Relaxed surfaces of Ta3Nb (P4/mmm)

Miller indices refer to the conventional cell with roughly a = 3.3 Å, c = 6.6 Å. A slab's termination, or an adsorbate's site, needn't be the most stable one. Unless it was free, the lattice is the bulk crystal's, which may come from another functional.

A (102) slab (7 Nb and 21 Ta atoms), relaxed in r2SCAN:
28
Lattice="3.3023 0 0 0 9.3476 0 0 0 28.933" pbc="T T F"
Nb 0 0.04 7.528
Ta 1.651 2.343 7.562
Ta 0 4.669 7.57
Ta 1.651 7.032 7.599
Ta 1.651 0.015 9.782
Ta 0 2.35 9.801
Ta 1.651 4.692 9.801
Nb 0 7.03 9.797
Ta 0 0.02 12.13
Ta 1.651 2.358 12.14
Nb 0 4.689 12.141
Ta 1.651 7.024 12.121
Ta 1.651 0.02 14.472
Nb 0 2.355 14.466
Ta 1.651 4.69 14.461
Ta 0 7.029 14.466
Nb 0 0.021 16.792
Ta 1.651 2.352 16.793
Ta 0 4.69 16.802
Ta 1.651 7.034 16.812
Ta 1.651 0.018 19.132
Ta 0 2.36 19.132
Nb 0 7.028 19.135
Ta 1.651 4.695 19.151
Ta 1.651 7.026 21.334
Ta 0 0.041 21.363
Ta 1.651 2.367 21.371
Nb 0 4.67 21.405

A (110) slab (7 Nb and 21 Ta atoms), relaxed in r2SCAN:
28
Lattice="4.6702 0 0 0 6.6148 0 0 0 28.9105" pbc="T T F"
Nb 0 3.307 7.502
Ta 0 0 7.588
Ta 2.335 1.665 7.577
Ta 2.335 4.95 7.577
Ta 2.335 0 9.795
Ta 0 1.667 9.785
Nb 2.335 3.307 9.79
Ta 0 4.948 9.785
Ta 0 0 12.126
Ta 2.335 1.663 12.123
Nb 0 3.307 12.13
Ta 2.335 4.952 12.123
Ta 2.335 0 14.455
Ta 0 1.659 14.455
Nb 2.335 3.307 14.455
Ta 0 4.955 14.455
Ta 0 0 16.785
Ta 2.335 1.663 16.787
Nb 0 3.307 16.78
Ta 2.335 4.952 16.787
Ta 2.335 0 19.115
Ta 0 1.667 19.125
Nb 2.335 3.307 19.12
Ta 0 4.948 19.125
Ta 0 0 21.323
Ta 2.335 1.665 21.333
Ta 2.335 4.95 21.333
Nb 0 3.307 21.409

A (212) slab (8 Nb and 24 Ta atoms), relaxed in r2SCAN:
32
Lattice="7.3842 0 0 1.4768 7.2443 0 0 0 24.3462" pbc="T T F"
Ta 5.68 1.763 7.63
Nb 2.845 5.216 7.577
Ta 8.022 3.415 7.664
Ta 4.974 7.151 7.696
Ta 0.712 0.602 8.744
Nb 7.398 6.039 8.734
Ta 3.004 2.445 8.8
Ta 5.222 4.264 8.812
Ta 2.177 4.812 10.129
Ta 5.147 1.167 10.167
Ta 7.364 2.98 10.179
Nb 4.39 6.621 10.159
Ta 4.405 3.597 11.537
Ta 6.626 5.418 11.518
Nb 8.835 7.22 11.499
Ta 2.199 1.777 11.555
Nb 4.457 0.608 12.847
Ta 6.666 2.41 12.828
Ta 1.502 4.231 12.809
Ta 3.708 6.051 12.791
Nb 1.517 1.206 14.187
Ta 3.73 3.016 14.217
Ta 5.928 4.848 14.167
Ta 8.145 6.661 14.179
Ta 8.07 3.563 15.535
Ta 2.903 5.383 15.546
Nb 5.894 1.789 15.613
Ta 5.195 7.226 15.602
Ta 0.934 0.677 16.65
Ta 5.27 4.413 16.683
Ta 7.612 6.065 16.717
Nb 3.062 2.611 16.769

A (205) slab (20 Nb and 60 Ta atoms), relaxed in r2SCAN:
80
Lattice="3.3023 0 0 0 42.3156 0 0 0 25.2244" pbc="T T F"
Nb 0 2.305 7.667
Ta 1.651 4.489 7.856
Ta 1.651 25.734 7.886
Ta 0 27.941 8.047
Ta 0 6.788 8.167
Ta 1.651 30.264 8.392
Ta 1.651 9.07 8.478
Nb 0 32.547 8.608
Nb 0 11.365 8.675
Ta 1.651 13.611 8.937
Ta 1.651 34.792 8.905
Ta 0 15.89 9.126
Ta 0 37.057 9.117
Ta 1.651 18.213 9.347
Ta 1.651 39.381 9.315
Nb 0 20.557 9.41
Nb 0 41.681 9.413
Ta 1.651 22.855 9.642
Ta 1.651 1.812 9.716
Ta 0 25.264 9.935
Ta 0 4.154 10.078
Ta 1.651 27.617 10.271
Ta 1.651 6.504 10.396
Nb 0 29.968 10.588
Nb 0 8.818 10.69
Ta 1.651 32.273 10.878
Ta 1.651 11.107 10.956
Ta 0 13.405 11.193
Ta 0 34.567 11.165
Ta 1.651 15.722 11.368
Ta 1.651 36.891 11.368
Nb 0 18.051 11.534
Nb 0 39.224 11.526
Ta 1.651 20.382 11.674
Ta 1.651 41.521 11.704
Ta 0 22.677 11.916
Ta 0 1.533 12.039
Ta 1.651 24.999 12.252
Ta 1.651 3.875 12.389
Nb 0 27.35 12.569
Nb 0 6.216 12.655
Ta 1.651 29.691 12.835
Ta 1.651 8.568 12.973
Ta 0 32.033 13.186
Ta 0 10.889 13.309
Ta 1.651 34.361 13.521
Ta 1.651 13.184 13.55
Nb 0 15.515 13.69
Nb 0 36.658 13.698
Ta 1.651 17.844 13.856
Ta 1.651 38.991 13.857
Ta 0 20.161 14.032
Ta 0 41.315 14.06
Ta 1.651 1.293 14.346
Ta 1.651 22.46 14.268
Nb 0 24.748 14.535
Nb 0 3.599 14.636
Ta 1.651 27.062 14.828
Ta 1.651 5.95 14.953
Ta 0 29.412 15.146
Ta 0 8.302 15.29
Ta 1.651 31.755 15.508
Ta 1.651 10.712 15.583
Nb 0 13.009 15.814
Nb 0 34.201 15.811
Ta 1.651 15.353 15.877
Ta 1.651 36.501 15.909
Ta 0 17.677 16.099
Ta 0 38.825 16.108
Ta 1.651 19.955 16.287
Ta 1.651 41.09 16.32
Nb 0 22.202 16.549
Nb 0 1.02 16.616
Ta 1.651 24.496 16.747
Ta 1.651 3.303 16.833
Ta 0 26.778 17.058
Ta 0 5.625 17.177
Ta 1.651 7.833 17.338
Ta 1.651 29.077 17.368
Nb 0 31.262 17.558

A (203) slab (16 Nb and 48 Ta atoms), relaxed in r2SCAN:
64
Lattice="3.3023 0 0 0 33.0558 0 0 0 25.4732" pbc="T T F"
Nb 0 2.493 7.731
Ta 1.651 0.282 7.992
Ta 1.651 16.667 7.973
Ta 0 14.45 8.16
Ta 0 31.019 8.342
Ta 1.651 12.161 8.518
Ta 1.651 28.768 8.651
Nb 0 9.941 8.823
Nb 0 26.521 8.909
Ta 1.651 7.665 9.183
Ta 1.651 24.251 9.252
Ta 0 5.369 9.43
Ta 0 21.925 9.435
Ta 1.651 19.647 9.677
Ta 1.651 2.98 9.783
Nb 0 17.228 9.961
Nb 0 0.659 10.183
Ta 1.651 14.877 10.374
Ta 1.651 31.377 10.564
Ta 0 12.534 10.741
Ta 0 29.078 10.899
Ta 1.651 10.231 11.089
Ta 1.651 26.79 11.185
Nb 0 7.935 11.408
Nb 0 24.493 11.456
Ta 1.651 5.652 11.711
Ta 1.651 22.174 11.68
Ta 0 19.882 11.946
Ta 0 3.34 12.091
Ta 1.651 17.561 12.27
Ta 1.651 0.999 12.472
Nb 0 15.229 12.66
Nb 0 31.732 12.813
Ta 1.651 12.906 13.002
Ta 1.651 29.4 13.203
Ta 0 10.565 13.382
Ta 0 27.078 13.528
Ta 1.651 8.253 13.762
Ta 1.651 24.787 13.794
Nb 0 22.467 14.017
Nb 0 5.97 14.065
Ta 1.651 20.171 14.288
Ta 1.651 3.674 14.385
Ta 0 17.883 14.574
Ta 0 1.371 14.732
Ta 1.651 15.584 14.909
Ta 1.651 32.084 15.1
Nb 0 13.247 15.29
Nb 0 29.733 15.513
Ta 1.651 10.925 15.69
Ta 1.651 27.314 15.797
Ta 0 8.536 16.043
Ta 0 25.036 16.038
Ta 1.651 22.71 16.221
Ta 1.651 6.24 16.291
Nb 0 20.44 16.565
Nb 0 3.964 16.65
Ta 1.651 18.192 16.823
Ta 1.651 1.744 16.955
Ta 0 15.941 17.131
Ta 0 32.511 17.313
Ta 1.651 13.623 17.481
Ta 1.651 30.294 17.5
Nb 0 11.412 17.742

A (205) slab (10 Nb and 30 Ta atoms), relaxed in r2SCAN with the first 16 atoms held:
40
Lattice="3.3023 0 0 0 21.1578 0 0 0 24.9727" pbc="T T F"
Nb 0 8.781 10.547
Ta 1.651 11.099 10.799
Ta 0 13.427 11.064
Ta 1.651 15.754 11.328
Nb 0 18.072 11.58
Ta 1.651 20.389 11.831
Ta 0 1.559 12.096
Ta 1.651 3.887 12.361
Nb 0 6.204 12.612
Ta 1.651 8.522 12.864
Ta 0 10.849 13.128
Ta 1.651 13.177 13.393
Nb 0 15.495 13.645
Ta 1.651 17.812 13.896
Ta 0 20.14 14.161
Ta 1.651 1.31 14.425
Nb 0 2.233 7.688
Ta 1.651 4.423 7.815
Ta 0 6.73 8.08
Ta 1.651 9.025 8.355
Nb 0 11.372 8.557
Ta 1.651 13.652 8.841
Ta 0 15.954 9.096
Ta 1.651 18.265 9.36
Nb 0 20.547 9.502
Ta 1.651 1.788 9.757
Ta 0 4.131 10.045
Ta 1.651 6.474 10.32
Nb 0 3.613 14.644
Ta 1.651 5.956 14.923
Ta 0 8.306 15.196
Ta 1.651 10.691 15.426
Nb 0 12.958 15.683
Ta 1.651 15.269 15.821
Ta 0 17.614 16.129
Ta 1.651 19.904 16.387
Nb 0 1.043 16.67
Ta 1.651 3.343 16.849
Ta 0 5.675 17.154
Ta 1.651 7.886 17.261

A (203) slab (8 Nb and 24 Ta atoms), relaxed in r2SCAN with the first 12 atoms held:
32
Lattice="3.3023 0 0 0 16.5279 0 0 0 25.1379" pbc="T T F"
Ta 0 12.569 10.754
Ta 1.651 10.249 11.08
Nb 0 7.942 11.415
Ta 1.651 5.635 11.75
Ta 0 3.315 12.076
Ta 1.651 0.995 12.401
Nb 0 15.216 12.737
Ta 1.651 12.91 13.072
Ta 0 10.59 13.397
Ta 1.651 8.27 13.723
Nb 0 5.963 14.058
Ta 1.651 3.656 14.394
Nb 0 2.543 7.69
Ta 1.651 0.322 7.914
Ta 0 14.518 8.238
Ta 1.651 12.247 8.537
Nb 0 9.974 8.835
Ta 1.651 7.681 9.203
Ta 0 5.379 9.455
Ta 1.651 3.001 9.75
Nb 0 0.676 10.106
Ta 1.651 14.87 10.46
Ta 0 1.363 14.69
Ta 1.651 15.558 15.033
Nb 0 13.212 15.408
Ta 1.651 10.831 15.683
Ta 0 8.565 15.977
Ta 1.651 6.259 16.243
Nb 0 3.955 16.642
Ta 1.651 1.722 16.926
Ta 0 15.961 17.256
Ta 1.651 13.747 17.411

A (104) slab (7 Nb and 21 Ta atoms), relaxed in r2SCAN:
28
Lattice="3.3023 0 0 0 14.7729 0 0 0 25.2654" pbc="T T F"
Ta 1.651 0.774 7.761
Ta 0 2.902 8.294
Nb 0 10.324 8.431
Ta 1.651 5.093 9.007
Ta 1.651 12.485 8.956
Nb 0 7.303 9.607
Ta 0 14.734 9.713
Ta 1.651 9.595 10.406
Ta 1.651 2.209 10.451
Nb 0 4.462 11.151
Ta 0 11.788 11.152
Ta 1.651 6.663 11.813
Ta 1.651 14.006 11.943
Nb 0 1.49 12.633
Ta 0 8.877 12.633
Ta 1.651 3.748 13.322
Ta 1.651 11.09 13.452
Ta 0 5.965 14.113
Nb 0 13.291 14.114
Ta 1.651 0.772 14.815
Ta 1.651 8.158 14.859
Ta 0 3.019 15.552
Nb 0 10.45 15.659
Ta 1.651 5.268 16.309
Ta 1.651 12.66 16.259
Nb 0 7.429 16.835
Ta 0 0.078 16.971
Ta 1.651 2.206 17.505

A (320) slab (24 Nb and 72 Ta atoms), relaxed in r2SCAN:
96
Lattice="6.6148 0 0 0 23.8132 0 0 0 25.8907" pbc="T T F"
Nb 3.307 0.125 7.718
Ta 0 0.129 7.806
Ta 1.67 2.313 8.105
Ta 4.945 2.313 8.105
Ta 1.652 14.295 8.152
Ta 4.963 14.295 8.152
Ta 0 16.491 8.43
Nb 3.307 16.484 8.355
Nb 3.307 4.597 8.489
Ta 0 4.565 8.573
Ta 1.661 18.755 8.853
Ta 4.953 18.755 8.853
Ta 1.664 6.802 8.986
Ta 4.951 6.802 8.986
Nb 3.307 20.985 9.2
Nb 3.307 9.077 9.271
Ta 0 21.027 9.271
Ta 0 9.067 9.362
Ta 1.65 11.328 9.718
Ta 4.965 11.328 9.718
Ta 1.677 23.358 9.793
Ta 4.938 23.358 9.793
Nb 3.307 13.691 10.124
Ta 0 13.702 10.168
Ta 0 1.83 10.296
Nb 3.307 1.83 10.293
Ta 1.665 16.024 10.612
Ta 4.95 16.024 10.612
Ta 1.668 4.131 10.753
Ta 4.947 4.131 10.753
Ta 0 18.346 11.059
Nb 3.307 18.342 11.053
Ta 0 6.413 11.2
Nb 3.307 6.416 11.19
Ta 1.663 20.598 11.514
Ta 4.952 20.598 11.514
Ta 1.668 8.702 11.572
Ta 4.947 8.702 11.572
Ta 0 10.959 11.99
Nb 3.307 10.958 11.967
Ta 0 22.874 12.079
Nb 3.307 22.864 12.069
Ta 1.671 13.247 12.422
Ta 4.944 13.247 12.422
Ta 1.668 1.365 12.585
Ta 4.947 1.365 12.585
Ta 0 15.56 12.899
Nb 3.307 15.565 12.887
Ta 0 3.674 12.992
Nb 3.307 3.669 13.004
Ta 1.668 17.868 13.306
Ta 4.947 17.868 13.306
Ta 1.671 5.987 13.468
Ta 4.944 5.987 13.468
Ta 0 20.173 13.812
Nb 3.307 20.183 13.821
Ta 0 8.275 13.901
Nb 3.307 8.275 13.924
Ta 1.668 10.532 14.318
Ta 4.947 10.532 14.318
Ta 1.663 22.449 14.377
Ta 4.952 22.449 14.377
Ta 0 12.821 14.691
Nb 3.307 12.817 14.7
Ta 0 0.888 14.832
Nb 3.307 0.891 14.838
Ta 1.668 15.103 15.137
Ta 4.947 15.103 15.137
Ta 1.665 3.21 15.279
Ta 4.95 3.21 15.279
Ta 0 17.404 15.595
Nb 3.307 17.404 15.597
Ta 0 5.532 15.723
Nb 3.307 5.543 15.766
Ta 1.677 19.689 16.098
Ta 4.938 19.689 16.098
Ta 1.65 7.905 16.173
Ta 4.965 7.905 16.173
Ta 0 10.166 16.529
Nb 3.307 10.157 16.62
Ta 0 22.02 16.62
Nb 3.307 22.062 16.691
Ta 1.664 12.431 16.905
Ta 4.951 12.431 16.905
Ta 1.661 0.479 17.038
Ta 4.953 0.479 17.038
Ta 0 14.669 17.318
Nb 3.307 14.637 17.402
Ta 0 2.742 17.46
Nb 3.307 2.75 17.536
Ta 1.652 4.938 17.739
Ta 4.963 4.938 17.739
Ta 1.67 16.921 17.786
Ta 4.945 16.921 17.786
Ta 0 19.105 18.085
Nb 3.307 19.109 18.173

A (310) slab (10 Nb and 30 Ta atoms), relaxed in r2SCAN:
40
Lattice="6.6148 0 0 0 10.4428 0 0 0 24.2985" pbc="T T F"
Nb 3.307 10.345 7.616
Ta 1.651 5.13 7.687
Ta 4.964 5.13 7.687
Ta 0 10.337 7.69
Nb 3.307 7.23 8.405
Ta 1.657 1.984 8.48
Ta 4.958 1.984 8.48
Ta 0 7.236 8.489
Nb 3.307 4.162 9.514
Ta 1.673 9.392 9.541
Ta 4.942 9.392 9.541
Ta 0 4.161 9.55
Ta 1.664 6.257 10.542
Ta 4.951 6.257 10.542
Ta 0 1.032 10.556
Nb 3.307 1.03 10.55
Ta 1.663 3.121 11.624
Ta 4.952 3.121 11.624
Ta 0 8.332 11.628
Nb 3.307 8.335 11.623
Ta 1.663 0.012 12.675
Ta 4.952 0.012 12.675
Ta 0 5.243 12.67
Nb 3.307 5.24 12.676
Ta 0 2.101 13.743
Nb 3.307 2.103 13.748
Ta 1.664 7.318 13.756
Ta 4.951 7.318 13.756
Ta 0 9.415 14.748
Ta 1.673 4.183 14.758
Ta 4.942 4.183 14.758
Nb 3.307 9.414 14.784
Ta 1.657 1.149 15.818
Ta 4.958 1.149 15.818
Ta 0 6.339 15.809
Nb 3.307 6.345 15.894
Ta 0 3.239 16.608
Ta 1.651 8.446 16.611
Ta 4.964 8.446 16.611
Nb 3.307 3.23 16.683

A (101) slab (10 Nb and 30 Ta atoms), relaxed in r2SCAN:
40
Lattice="3.3023 0 0 0 14.7866 0 0 0 29.6729" pbc="T T F"
Nb 0 2.895 7.717
Ta 1.651 0.768 8.329
Ta 1.651 8.141 8.449
Ta 0 5.947 8.917
Ta 0 13.353 8.988
Ta 1.651 3.692 9.68
Ta 1.651 11.186 9.663
Nb 0 8.886 10.368
Nb 0 1.485 10.451
Ta 1.651 6.671 11.102
Ta 1.651 14.035 11.157
Ta 0 4.455 11.899
Ta 0 11.837 11.865
Ta 1.651 9.608 12.602
Ta 1.651 2.223 12.656
Nb 0 7.407 13.366
Nb 0 14.781 13.366
Ta 1.651 5.212 14.081
Ta 1.651 12.565 14.105
Ta 0 2.968 14.836
Ta 0 10.362 14.836
Ta 1.651 0.724 15.592
Ta 1.651 8.158 15.568
Nb 0 5.942 16.307
Nb 0 13.316 16.306
Ta 1.651 3.714 17.017
Ta 1.651 11.115 17.071
Ta 0 1.481 17.774
Ta 0 8.886 17.808
Ta 1.651 6.689 18.516
Ta 1.651 14.053 18.57
Nb 0 4.452 19.221
Nb 0 11.838 19.305
Ta 1.651 2.245 19.993
Ta 1.651 9.537 20.01
Ta 0 7.37 20.685
Ta 0 14.776 20.756
Ta 1.651 12.582 21.223
Ta 1.651 5.169 21.344
Nb 0 3.041 21.956
